Relaxed structures from a DFT study of a Ge dangling bond (backed by two Ge and one O) near the interface of SiO2 on Ge(001)

They can include metastable forms and reference structures, such as a clean host or a free molecule. Learned potentials proposed many of the starting structures, and made any amorphous part.

A reaction's end (Ge96H5O72Si30, net moment 1 μB), relaxed in r2SCAN:
203
Lattice="11.3532 0 0 0 11.3532 0 -0.0758 -0.4005 28.642" pbc="T T T"
O 11.307 5.686 0.361
O 5.615 11.209 0.352
Ge 9.802 10.097 0.649
Ge 6.904 6.841 0.792
Ge 10.244 4.365 0.883
Ge 3.616 3.678 1.042
Ge 4.484 10.036 1.037
Ge 6.668 1.1 1.051
Ge 1.973 1.835 1.096
Ge 1.107 6.777 1.149
Ge 8.398 5.447 2.153
Ge 11.146 8.565 2.157
Ge 0.027 2.728 2.294
Ge 5.629 8.324 2.301
Ge 8.411 11.259 2.274
Ge 5.431 2.716 2.359
Ge 2.682 5.452 2.427
Ge 2.831 11.282 2.364
Ge 9.784 7.01 3.578
Ge 1.306 9.828 3.643
Ge 9.869 1.317 3.655
Ge 6.994 4.097 3.658
Ge 4.165 6.931 3.703
Ge 7.065 9.76 3.715
Ge 4.194 1.26 3.878
Ge 1.293 4.104 3.881
Ge 8.431 2.711 5.087
Ge 5.616 5.537 5.109
Ge 11.199 5.617 5.103
Ge 2.726 8.39 5.072
Ge 8.454 8.358 5.131
Ge 11.277 11.244 5.095
Ge 2.751 2.689 5.239
Ge 5.647 11.175 5.172
Ge 9.807 4.17 6.518
Ge 1.313 6.988 6.533
Ge 7.012 6.96 6.541
Ge 4.15 9.78 6.531
Ge 9.873 9.804 6.529
Ge 1.307 1.275 6.585
Ge 7.05 1.28 6.553
Ge 4.201 4.137 6.57
Ge 11.248 2.754 7.922
Ge 2.76 5.57 7.945
Ge 5.584 8.374 7.934
Ge 5.626 2.712 7.967
Ge 8.426 5.568 7.974
Ge 11.285 8.414 7.977
Ge 2.752 11.216 7.963
Ge 8.462 11.22 7.957
Ge 9.864 1.326 9.348
Ge 7.006 9.794 9.349
Ge 4.185 1.284 9.371
Ge 1.332 4.142 9.357
Ge 7.031 4.141 9.396
Ge 4.183 6.977 9.377
Ge 9.853 6.989 9.4
Ge 1.34 9.829 9.411
Ge 5.612 -0.141 10.777
Ge 11.278 -0.049 10.783
Ge 2.753 2.713 10.764
Ge 8.465 2.719 10.784
Ge 5.61 5.567 10.792
Ge 11.304 5.576 10.794
Ge 2.798 8.422 10.783
Ge 8.427 8.429 10.805
Ge 1.353 1.319 12.247
Ge 7.051 1.271 12.174
Ge 4.175 4.127 12.168
Ge 9.896 4.121 12.203
Ge 1.385 7.023 12.187
Ge 7.011 6.99 12.235
Ge 4.194 9.826 12.242
Ge 9.817 9.931 12.193
Ge 5.576 2.629 13.525
Ge 11.304 8.54 13.489
Ge 8.46 5.527 13.579
Ge 2.835 5.596 13.582
Ge 2.749 -0.123 13.664
Ge 8.447 -0.012 13.732
Ge -0.006 2.782 13.689
Ge 5.613 8.431 13.682
Ge 9.947 7.035 14.82
Ge 6.975 4.038 14.902
Ge 4.175 1.294 15.053
Ge 1.399 4.271 15.076
Ge 4.174 7.02 15.105
Ge 1.348 9.805 15.102
Ge 7.005 9.847 15.129
Ge 9.967 1.387 15.198
Ge 0.469 6.263 16.174
Ge 3.107 3.073 16.325
Ge 5.508 5.348 16.308
Ge 8.738 8.552 16.261
Ge 8.587 3.008 16.438
Ge 2.292 7.944 16.371
Ge 5.522 -0.123 16.526
Ge 11.083 10.992 16.552
O 9.022 4.825 16.898
O 9.968 9.655 16.851
O 4.266 4.269 16.981
H 8.172 5.196 17.279
O 6.601 0.98 17.401
H 9.84 5.267 17.387
O 6.669 5.72 17.696
O 2.493 2.356 17.844
O 10.925 6.029 17.783
O 8.312 7.768 17.797
H 2.548 8.25 17.845
O 4.611 10.407 17.842
O 8.373 2.613 18.161
O 5.679 8.034 18.156
O -0.012 0.028 18.275
Si 6.994 7.14 18.464
Si 7.014 1.889 18.67
O 1.355 4.547 18.749
Si 5.179 9.361 18.945
O 5.896 2.986 19.012
Si 2.248 3.265 19.148
Si 0.228 5.586 19.216
O 8.975 10.64 19.368
Si 10.58 10.757 19.566
O 6.46 9.932 19.726
O 3.584 3.877 19.784
O 0.858 6.896 19.9
O 11.073 9.252 19.898
O 7.212 1.06 20.03
O 4.069 8.895 20.003
O 10.437 4.882 20.094
O 7.338 7.034 20.059
Si 5.121 3.76 20.175
Si 7.645 10.874 20.245
O 1.54 2.428 20.334
O 5.641 5.259 20.374
O 10.888 0.348 20.84
Si 0.514 8.205 20.797
Si 6.914 5.88 21.13
O 9.583 2.614 21.217
O 8.095 4.785 21.23
Si 9.6 4.229 21.318
O 1.874 8.897 21.338
Si 3.41 8.397 21.385
O 3.373 6.769 21.49
O 5.253 3.066 21.631
O 7.888 10.607 21.812
Si 10.466 1.446 21.938
Si 1.626 2.908 21.886
O 1.672 4.557 21.852
O 11.066 7.667 22.103
Si 2.669 5.695 22.492
O 0.392 2.174 22.61
O 6.484 6.356 22.623
O 4.199 9.061 22.628
O 2.946 2.426 22.661
O 10.32 4.617 22.715
Si 4.29 3.289 22.918
O 9.661 0.693 23.122
Si 8.181 0.055 23.192
O 3.866 4.837 23.18
O 7.154 1.286 23.393
O 1.768 6.586 23.499
O 4.843 0.133 23.573
Si 0.36 7.403 23.577
Si 4.34 9.998 23.945
O 8.327 5.349 24.113
Si 5.784 1.259 24.247
O 5.076 2.706 24.18
Si 9.911 5.145 24.186
Si 7.049 6.307 24.158
O 0.603 8.849 24.236
O 7.964 10.363 24.4
O 10.68 6.538 24.457
O 7.508 7.801 24.527
O 2.889 10.172 24.615
O 5.478 9.388 24.93
Si 7.079 9.228 25.142
Si 1.606 9.496 25.314
O 10.211 4.115 25.395
O 6.115 5.7 25.354
O 6.088 0.984 25.816
O 8.287 2.424 26.056
O 0.771 10.573 26.194
O 2.168 8.304 26.251
Si 9.19 3.671 26.58
H 9.641 7.906 26.64
O 7.487 9.244 26.713
Si 6.872 2.04 26.768
O 6.003 3.426 26.84
Si 6.52 4.966 26.771
O 8.153 4.904 26.904
Si 8.643 8.476 27.572
Si 2.411 8.342 27.845
Si 0.775 10.85 27.799
O 9.93 3.225 27.933
O 1.641 0.834 28.065
O 5.914 5.758 28.052
O 7.207 1.458 28.219
H 3.893 3.632 28.248
O 3.915 8.806 28.185
O 2.049 6.901 28.436
O 10.705 -0.334 28.541
O 1.425 9.497 28.47
O 8.055 7.366 28.566

A reaction's end (Ge96H5O72Si30, net moment 1 μB), relaxed in r2SCAN:
203
Lattice="11.3532 0 0 0 11.3532 0 -0.0758 -0.4005 28.642" pbc="T T T"
O 11.308 5.686 0.361
O 5.616 11.21 0.352
Ge 9.804 10.097 0.65
Ge 6.905 6.842 0.793
Ge 10.246 4.365 0.883
Ge 3.618 3.678 1.042
Ge 4.485 10.036 1.037
Ge 6.67 1.1 1.051
Ge 1.975 1.835 1.097
Ge 1.109 6.777 1.149
Ge 8.4 5.447 2.154
Ge 11.148 8.564 2.158
Ge 0.029 2.728 2.294
Ge 5.63 8.324 2.301
Ge 8.412 11.259 2.275
Ge 5.434 2.716 2.359
Ge 2.684 5.452 2.428
Ge 2.833 11.282 2.364
Ge 9.786 7.01 3.579
Ge 1.309 9.828 3.643
Ge 9.871 1.317 3.655
Ge 6.996 4.097 3.658
Ge 4.166 6.93 3.703
Ge 7.067 9.76 3.716
Ge 4.197 1.26 3.878
Ge 1.295 4.103 3.881
Ge 8.433 2.71 5.087
Ge 5.617 5.537 5.109
Ge 11.201 5.617 5.103
Ge 2.728 8.389 5.072
Ge 8.457 8.357 5.131
Ge 11.278 11.244 5.095
Ge 2.753 2.688 5.238
Ge 5.648 11.175 5.172
Ge 9.81 4.17 6.518
Ge 1.315 6.988 6.534
Ge 7.014 6.959 6.541
Ge 4.152 9.779 6.532
Ge 9.876 9.804 6.529
Ge 1.31 1.274 6.585
Ge 7.053 1.28 6.553
Ge 4.204 4.136 6.57
Ge 11.25 2.753 7.922
Ge 2.762 5.569 7.945
Ge 5.586 8.373 7.935
Ge 5.628 2.711 7.967
Ge 8.428 5.567 7.974
Ge 11.287 8.413 7.977
Ge 2.754 11.215 7.963
Ge 8.464 11.219 7.957
Ge 9.866 1.325 9.348
Ge 7.007 9.793 9.349
Ge 4.187 1.283 9.371
Ge 1.334 4.141 9.357
Ge 7.032 4.14 9.396
Ge 4.185 6.976 9.377
Ge 9.854 6.988 9.4
Ge 1.342 9.829 9.411
Ge 5.613 -0.142 10.777
Ge 11.279 -0.05 10.783
Ge 2.755 2.712 10.764
Ge 8.466 2.717 10.784
Ge 5.611 5.565 10.792
Ge 11.306 5.575 10.794
Ge 2.799 8.421 10.783
Ge 8.428 8.428 10.805
Ge 1.353 1.318 12.248
Ge 7.051 1.271 12.174
Ge 4.175 4.126 12.168
Ge 9.897 4.12 12.202
Ge 1.386 7.023 12.187
Ge 7.012 6.99 12.234
Ge 4.195 9.825 12.242
Ge 9.818 9.93 12.193
Ge 5.575 2.628 13.525
Ge 11.304 8.539 13.489
Ge 8.461 5.527 13.577
Ge 2.835 5.595 13.582
Ge 2.75 -0.124 13.663
Ge 8.447 -0.014 13.732
Ge -0.005 2.781 13.69
Ge 5.614 8.43 13.682
Ge 9.946 7.035 14.82
Ge 6.974 4.04 14.9
Ge 4.175 1.294 15.053
Ge 1.399 4.27 15.077
Ge 4.174 7.02 15.105
Ge 1.348 9.805 15.101
Ge 7.005 9.846 15.129
Ge 9.965 1.387 15.198
Ge 0.468 6.263 16.173
Ge 3.107 3.072 16.326
Ge 5.508 5.348 16.309
Ge 8.737 8.55 16.262
Ge 8.584 3.01 16.436
Ge 2.292 7.944 16.371
Ge 5.521 -0.124 16.525
Ge 11.082 10.991 16.551
O 9.023 4.827 16.892
O 9.968 9.654 16.851
O 4.266 4.27 16.98
H 8.174 5.196 17.277
O 6.601 0.976 17.402
H 9.84 5.266 17.383
O 6.67 5.719 17.696
O 2.494 2.356 17.846
O 10.923 6.03 17.782
O 8.313 7.765 17.797
H 2.547 8.248 17.845
O 4.608 10.404 17.84
O 8.363 2.623 18.159
O 5.68 8.033 18.157
O -0.015 0.031 18.273
Si 6.995 7.138 18.465
Si 7.01 1.891 18.669
O 1.344 4.54 18.751
Si 5.178 9.361 18.943
O 5.885 2.98 19.012
Si 2.246 3.264 19.15
Si 0.223 5.586 19.216
O 8.974 10.639 19.368
Si 10.58 10.757 19.564
O 6.458 9.936 19.723
O 3.579 3.885 19.783
O 0.857 6.894 19.9
O 11.075 9.252 19.893
O 7.216 1.062 20.029
O 4.07 8.893 20.003
O 10.428 4.889 20.094
O 7.339 7.032 20.06
Si 5.115 3.761 20.174
Si 7.645 10.876 20.244
O 1.545 2.423 20.337
O 5.64 5.258 20.372
O 10.888 0.346 20.84
Si 0.514 8.206 20.795
Si 6.912 5.878 21.131
O 9.585 2.615 21.213
O 8.089 4.779 21.234
Si 9.597 4.229 21.318
O 1.873 8.897 21.336
Si 3.409 8.396 21.384
O 3.371 6.769 21.491
O 5.245 3.067 21.63
O 7.883 10.608 21.81
Si 10.465 1.446 21.936
Si 1.625 2.906 21.889
O 1.67 4.555 21.852
O 11.064 7.671 22.102
Si 2.666 5.695 22.493
O 0.39 2.173 22.61
O 6.48 6.354 22.623
O 4.198 9.062 22.628
O 2.943 2.427 22.669
O 10.317 4.616 22.715
Si 4.287 3.29 22.921
O 9.658 0.693 23.119
Si 8.178 0.056 23.19
O 3.862 4.838 23.182
O 7.152 1.287 23.392
O 1.764 6.586 23.498
O 4.842 0.134 23.575
Si 0.357 7.405 23.575
Si 4.339 9.998 23.945
O 8.324 5.347 24.114
Si 5.784 1.26 24.247
O 5.077 2.708 24.18
Si 9.908 5.146 24.185
Si 7.047 6.307 24.158
O 0.602 8.85 24.236
O 7.962 10.363 24.398
O 10.675 6.541 24.453
O 7.507 7.801 24.524
O 2.888 10.171 24.616
O 5.478 9.387 24.929
Si 7.079 9.228 25.14
Si 1.605 9.496 25.314
O 10.212 4.119 25.396
O 6.115 5.701 25.356
O 6.089 0.985 25.817
O 8.288 2.426 26.057
O 0.771 10.573 26.195
O 2.167 8.304 26.251
Si 9.191 3.673 26.58
H 9.643 7.908 26.642
O 7.487 9.243 26.711
Si 6.873 2.041 26.769
O 6.004 3.427 26.842
Si 6.521 4.967 26.772
O 8.154 4.905 26.906
Si 8.643 8.478 27.572
Si 2.412 8.342 27.845
Si 0.777 10.85 27.8
O 9.931 3.227 27.933
O 1.644 0.834 28.065
O 5.915 5.758 28.054
O 7.209 1.458 28.219
H 3.893 3.633 28.248
O 3.917 8.806 28.185
O 2.051 6.901 28.436
O 10.708 -0.334 28.544
O 1.427 9.497 28.471
O 8.055 7.37 28.567

A reaction's end (Ge96H5O72Si30, net moment 1 μB), relaxed in r2SCAN:
203
Lattice="11.3532 0 0 0 11.3532 0 -0.0758 -0.4005 28.642" pbc="T T T"
O 11.326 5.708 0.37
O 5.639 11.225 0.36
Ge 9.835 10.122 0.637
Ge 6.928 6.865 0.801
Ge 10.267 4.383 0.887
Ge 3.639 3.695 1.045
Ge 4.506 10.052 1.039
Ge 6.694 1.118 1.052
Ge 1.997 1.852 1.101
Ge 1.13 6.796 1.153
Ge 8.419 5.462 2.157
Ge 11.165 8.583 2.155
Ge 0.045 2.741 2.294
Ge 5.641 8.336 2.308
Ge 8.433 11.27 2.271
Ge 5.451 2.728 2.361
Ge 2.698 5.464 2.432
Ge 2.849 11.295 2.365
Ge 9.804 7.024 3.576
Ge 1.322 9.844 3.643
Ge 9.885 1.33 3.654
Ge 7.009 4.112 3.657
Ge 4.177 6.943 3.707
Ge 7.084 9.773 3.713
Ge 4.212 1.271 3.877
Ge 1.309 4.114 3.882
Ge 8.437 2.716 5.085
Ge 5.621 5.542 5.11
Ge 11.205 5.62 5.105
Ge 2.729 8.395 5.072
Ge 8.462 8.36 5.13
Ge 11.282 11.249 5.095
Ge 2.76 2.689 5.239
Ge 5.656 11.177 5.172
Ge 7.057 1.286 6.549
Ge 9.81 4.173 6.515
Ge 1.318 6.994 6.531
Ge 7.014 6.963 6.538
Ge 4.154 9.783 6.527
Ge 9.877 9.807 6.525
Ge 1.311 1.278 6.583
Ge 4.205 4.14 6.568
Ge 11.24 2.746 7.922
Ge 2.75 5.561 7.943
Ge 5.574 8.367 7.932
Ge 5.616 2.701 7.965
Ge 8.413 5.555 7.972
Ge 11.276 8.407 7.975
Ge 2.741 11.202 7.963
Ge 8.457 11.214 7.953
Ge 9.859 1.312 9.344
Ge 6.991 9.792 9.338
Ge 4.169 1.274 9.362
Ge 1.318 4.136 9.354
Ge 7.018 4.125 9.395
Ge 4.171 6.966 9.371
Ge 9.84 6.976 9.386
Ge 1.328 9.816 9.413
Ge 11.258 -0.07 10.789
Ge 2.724 2.687 10.758
Ge 8.443 2.687 10.777
Ge 5.578 5.543 10.79
Ge 11.271 5.551 10.791
Ge 2.771 8.385 10.79
Ge 8.395 8.402 10.783
Ge 5.578 11.191 10.77
Ge 7.013 1.248 12.162
Ge 4.129 4.102 12.167
Ge 9.864 4.093 12.191
Ge 1.34 6.99 12.198
Ge 6.985 6.972 12.216
Ge 4.161 9.802 12.237
Ge 9.782 9.893 12.164
Ge 1.329 1.304 12.252
Ge 5.558 2.631 13.516
Ge 11.255 8.51 13.486
Ge 2.765 5.535 13.598
Ge 8.423 5.508 13.556
Ge 2.72 -0.154 13.671
Ge 8.359 -0.12 13.688
Ge 11.259 2.708 13.681
Ge 5.551 8.374 13.672
Ge 9.929 6.971 14.797
Ge 6.945 4.055 14.889
Ge 4.185 1.262 15.027
Ge 9.824 1.273 15.113
Ge 4.115 6.96 15.094
Ge 1.308 9.769 15.094
Ge 6.959 9.763 15.129
Ge 1.012 3.925 15.523
Ge 0.394 6.202 16.21
Ge 8.701 8.45 16.241
Ge 3.101 2.996 16.334
Ge 8.573 2.991 16.337
Ge 5.477 5.33 16.318
Ge 2.229 7.876 16.337
O 9.51 4.503 16.386
Ge 5.53 -0.133 16.521
Ge 10.987 10.931 16.493
H 0.273 3.106 16.63
O 9.925 9.566 16.825
O 4.238 4.222 16.925
H 9.688 4.841 17.278
O 6.629 0.97 17.372
O 6.482 5.688 17.751
O 10.944 6.154 17.831
O 8.285 7.649 17.751
H 2.52 8.219 17.796
O 4.587 10.431 17.827
O 2.587 2.314 17.908
O 8.327 2.729 18.08
O 5.711 8.097 18.111
O 11.27 0.01 18.2
Si 6.947 7.087 18.435
Si 7.033 1.918 18.625
O 1.352 4.534 18.731
Si 5.175 9.384 18.926
O 5.854 2.931 19.02
Si 2.275 3.278 19.159
Si 0.254 5.618 19.204
O 8.977 10.53 19.375
Si 10.579 10.731 19.529
O 6.415 10.008 19.727
O 3.59 3.942 19.791
O 11.155 9.259 19.871
O 7.339 1.091 19.968
O 0.931 6.879 19.954
O 7.284 7.038 20.039
O 4.073 8.88 19.977
O 10.48 4.908 20.108
Si 5.117 3.732 20.19
Si 7.656 10.884 20.223
O 1.586 2.434 20.352
O 5.671 5.205 20.441
O 10.87 0.37 20.774
Si 0.561 8.21 20.8
Si 6.932 5.891 21.139
O 9.597 2.644 21.201
Si 9.638 4.258 21.318
O 8.142 4.834 21.253
Si 3.446 8.401 21.381
O 1.91 8.904 21.372
O 3.417 6.776 21.506
O 5.21 3 21.633
O 7.857 10.634 21.799
Si 10.469 1.455 21.893
Si 1.636 2.912 21.904
O 1.69 4.56 21.868
O 11.081 7.706 22.104
Si 2.693 5.701 22.492
O 0.391 2.164 22.591
O 6.516 6.385 22.636
O 4.254 9.082 22.606
O 2.927 2.432 22.73
O 10.353 4.618 22.729
Si 4.286 3.281 22.936
O 9.673 0.689 23.077
Si 8.19 0.071 23.172
O 3.889 4.84 23.183
O 7.181 1.311 23.408
O 1.786 6.6 23.492
O 4.874 0.146 23.587
Si 0.379 7.42 23.569
Si 4.378 10.004 23.932
O 8.351 5.348 24.132
O 5.095 2.721 24.197
Si 9.938 5.158 24.189
Si 7.082 6.32 24.164
O 0.622 8.859 24.249
Si 5.81 1.277 24.256
O 7.989 10.376 24.384
O 10.698 6.558 24.453
O 7.557 7.807 24.547
O 2.926 10.161 24.606
O 5.513 9.389 24.922
Si 7.115 9.241 25.132
Si 1.64 9.502 25.309
O 10.245 4.143 25.414
O 6.146 5.722 25.369
O 6.116 1.004 25.829
O 8.313 2.451 26.067
O 0.819 10.589 26.197
O 2.195 8.313 26.258
Si 9.218 3.697 26.588
H 9.658 7.894 26.652
O 7.522 9.273 26.708
Si 6.899 2.062 26.775
Si 6.549 4.988 26.781
O 6.03 3.449 26.86
O 8.182 4.927 26.93
Si 8.665 8.495 27.569
Si 2.439 8.356 27.848
Si 0.815 10.866 27.797
O 9.956 3.24 27.943
O 1.681 0.85 28.071
O 5.942 5.781 28.066
O 7.237 1.478 28.227
O 3.944 8.82 28.19
H 3.915 3.651 28.252
O 2.082 6.917 28.449
O 10.746 -0.31 28.544
O 1.456 9.512 28.477
O 8.068 7.424 28.601

A reaction's end (Ge96H5O72Si30, net moment 1 μB), relaxed in r2SCAN:
203
Lattice="11.3532 0 0 0 11.3532 0 -0.0758 -0.4005 28.642" pbc="T T T"
O 0.034 5.696 0.345
O 5.677 11.228 0.355
Ge 9.839 10.12 0.661
Ge 6.984 6.877 0.8
Ge 10.316 4.389 0.883
Ge 6.734 1.121 1.045
Ge 3.68 3.703 1.032
Ge 4.54 10.057 1.028
Ge 2.037 1.858 1.09
Ge 1.173 6.8 1.138
Ge 8.478 5.479 2.155
Ge 11.205 8.582 2.152
Ge 0.094 2.746 2.29
Ge 5.501 2.744 2.348
Ge 5.692 8.351 2.297
Ge 8.468 11.287 2.291
Ge 2.748 5.476 2.422
Ge 2.892 11.303 2.356
Ge 9.861 7.028 3.587
Ge 1.371 9.85 3.636
Ge 9.941 1.34 3.66
Ge 7.068 4.123 3.652
Ge 4.236 6.95 3.699
Ge 7.127 9.781 3.721
Ge 4.265 1.28 3.866
Ge 1.363 4.122 3.876
Ge 8.492 2.722 5.085
Ge 5.675 5.545 5.106
Ge 11.265 5.622 5.11
Ge 2.783 8.398 5.062
Ge 8.513 8.365 5.133
Ge 11.334 11.25 5.096
Ge 2.814 2.696 5.234
Ge 5.704 11.188 5.173
Ge 9.877 4.17 6.522
Ge 1.384 6.997 6.533
Ge 7.073 6.963 6.543
Ge 4.211 9.785 6.528
Ge 9.935 9.807 6.53
Ge 1.37 1.279 6.583
Ge 7.114 1.292 6.551
Ge 4.266 4.141 6.569
Ge 11.306 2.741 7.937
Ge 2.809 5.556 7.942
Ge 5.632 8.367 7.937
Ge 5.667 2.696 7.97
Ge 8.473 5.546 7.973
Ge -0.022 8.397 7.976
Ge 2.799 11.203 7.963
Ge 8.507 11.207 7.951
Ge 9.909 1.303 9.347
Ge 4.227 1.267 9.378
Ge 1.401 4.125 9.374
Ge 7.075 4.121 9.398
Ge 4.233 6.957 9.374
Ge 9.904 6.958 9.393
Ge 1.389 9.812 9.407
Ge 7.054 9.787 9.353
Ge 11.307 -0.088 10.781
Ge 2.794 2.671 10.797
Ge 8.485 2.669 10.784
Ge -0.023 5.523 10.796
Ge 5.639 5.528 10.798
Ge 2.825 8.379 10.781
Ge 8.445 8.363 10.783
Ge 5.627 11.177 10.784
Ge 9.854 9.842 12.149
Ge 7.06 1.232 12.187
Ge 4.246 4.077 12.205
Ge 9.927 4.052 12.201
Ge 1.418 6.966 12.18
Ge 7.031 6.961 12.248
Ge 4.219 9.774 12.248
Ge 1.364 1.282 12.265
Ge 8.498 5.481 13.549
Ge -0.023 8.471 13.487
Ge 5.659 2.61 13.617
Ge 2.837 5.516 13.579
Ge 2.752 -0.191 13.652
Ge 11.288 2.665 13.726
Ge 5.587 8.347 13.714
Ge 8.395 11.15 13.652
Ge 9.949 6.98 14.803
Ge 4.163 1.234 15.04
Ge 7.091 4.079 14.992
Ge 1.363 4.213 15.046
Ge 9.855 1.133 15.115
Ge 4.156 6.926 15.13
Ge 1.375 9.728 15.111
Ge 6.987 9.759 15.165
Ge 0.431 6.201 16.189
Ge 3.031 2.974 16.309
Ge 8.703 8.415 16.286
Ge 8.535 2.706 16.443
Ge 5.49 5.267 16.358
Ge 2.274 7.856 16.39
Ge 5.483 -0.173 16.532
Ge 11.017 10.816 16.502
O 10.145 3.73 16.86
O 4.26 4.113 16.894
O 9.979 9.45 16.926
H 10.192 4.689 17.286
O 6.499 1.007 17.404
H 10.702 3.185 17.439
O 10.779 5.926 17.748
O 6.467 5.596 17.827
O 8.261 7.574 17.774
O 2.393 2.345 17.864
H 2.532 8.181 17.858
O 4.583 10.364 17.855
O 5.679 7.997 18.136
O 11.277 0.004 18.191
O 8.266 2.6 18.201
Si 6.931 7.01 18.477
Si 6.894 1.89 18.706
O 1.081 4.39 18.837
Si 5.173 9.306 18.934
O 5.79 2.988 19.064
Si 2.196 3.268 19.172
Si 0.062 5.578 19.221
O 8.929 10.686 19.328
Si 10.537 10.77 19.514
O 3.502 4.09 19.602
O 6.455 9.88 19.709
O 0.759 6.892 19.835
O 11.013 9.273 19.901
O 7.099 1.028 20.045
O 4.071 8.846 20
O 10.25 4.979 20.141
O 7.275 6.964 20.082
Si 4.97 3.8 20.168
Si 7.602 10.859 20.226
O 1.747 2.371 20.44
O 5.539 5.242 20.531
O 10.874 0.414 20.742
Si 0.473 8.206 20.761
O 9.527 2.631 21.203
Si 6.841 5.873 21.21
O 1.845 8.895 21.269
Si 9.501 4.241 21.37
O 7.976 4.736 21.359
Si 3.381 8.401 21.379
O 3.329 6.78 21.52
O 4.922 2.99 21.566
O 7.872 10.571 21.784
Si 10.427 1.455 21.885
O 1.672 4.551 21.869
Si 1.624 2.902 21.973
O 11.062 7.676 22.092
Si 2.645 5.704 22.527
O 0.326 2.192 22.58
O 4.149 9.101 22.618
O 10.271 4.617 22.744
O 6.453 6.412 22.696
O 2.819 2.468 22.956
Si 4.206 3.299 22.987
O 9.662 0.648 23.057
Si 8.178 0.031 23.152
O 3.848 4.867 23.229
O 7.173 1.281 23.34
O 1.731 6.585 23.527
O 4.841 0.173 23.56
Si 0.339 7.429 23.575
Si 4.326 10.04 23.931
O 5.157 2.754 24.145
Si 5.817 1.283 24.214
Si 9.887 5.176 24.21
O 8.3 5.364 24.167
Si 7.027 6.33 24.226
O 0.61 8.874 24.229
O 10.636 6.586 24.448
O 7.962 10.363 24.376
O 7.499 7.813 24.615
O 2.882 10.225 24.612
O 5.469 9.422 24.91
Si 7.066 9.266 25.16
Si 1.611 9.526 25.309
O 10.232 4.165 25.422
O 6.105 5.716 25.428
O 6.132 1.002 25.781
O 8.326 2.446 26.048
O 2.197 8.34 26.241
O 0.775 10.592 26.201
Si 9.218 3.689 26.599
H 9.662 8.047 26.598
O 7.481 9.341 26.729
Si 6.913 2.041 26.755
Si 6.537 4.961 26.824
O 6.03 3.416 26.86
O 8.17 4.903 26.945
Si 8.653 8.553 27.554
Si 2.458 8.376 27.833
Si 0.809 10.874 27.804
O 9.968 3.236 27.945
O 1.682 0.855 28.062
O 5.946 5.72 28.134
O 7.268 1.437 28.191
H 3.944 3.658 28.236
O 3.964 8.844 28.168
O 2.112 6.93 28.425
O 8.077 7.373 28.471
O 1.469 9.522 28.468
O 10.746 -0.311 28.558
